Relaxed crystal structures

Hf2CoPd (C2/m), relaxed in r2SCAN:
{"group": "C2/m", "cell": {"a": 13.02, "b": 3.167, "c": 8.647, "beta": 130.12}, "sites": [["Hf", "4i", 0.1332, 0, 0.2408], ["Hf", "4i", 0.1485, 0, 0.7891], ["Co", "4i", 0.4124, 0, 0.0367], ["Pd", "4i", 0.4097, 0, 0.5387]]}

Hf2CoPd (Fm-3m), relaxed in r2SCAN:
{"group": "Fm-3m", "cell": {"a": 6.496}, "sites": [["Hf", "8c", 0.25, 0.25, 0.25], ["Co", "4a", 0, 0, 0], ["Pd", "4b", 0.5, 0.5, 0.5]]}

CoPdSb2 (P-3m1), relaxed in r2SCAN:
{"group": "P-3m1", "cell": {"a": 3.979, "c": 5.405}, "sites": [["Co", "1a", 0, 0, 0], ["Pd", "1b", 0, 0, 0.5], ["Sb", "2d", "1/3", "2/3", 0.217]]}

Tm2PdGe (P21/m), relaxed in r2SCAN:
{"group": "P2_1/m", "cell": {"a": 5.726, "b": 4.261, "c": 7.609, "beta": 110.3}, "sites": [["Tm", "2e", 0.2189, 0.25, 0.4403], ["Tm", "2e", 0.2239, 0.25, 0.9165], ["Pd", "2e", 0.6508, 0.25, 0.2888], ["Ge", "2e", 0.6768, 0.25, 0.7944]]}

Tm2PdAs (P21/m), relaxed in r2SCAN:
{"group": "P2_1/m", "cell": {"a": 5.714, "b": 4.116, "c": 7.805, "beta": 110.65}, "sites": [["Tm", "2e", 0.2174, 0.25, 0.4374], ["Tm", "2e", 0.2225, 0.25, 0.919], ["Pd", "2e", 0.6693, 0.25, 0.2936], ["As", "2e", 0.6807, 0.25, 0.7972]]}
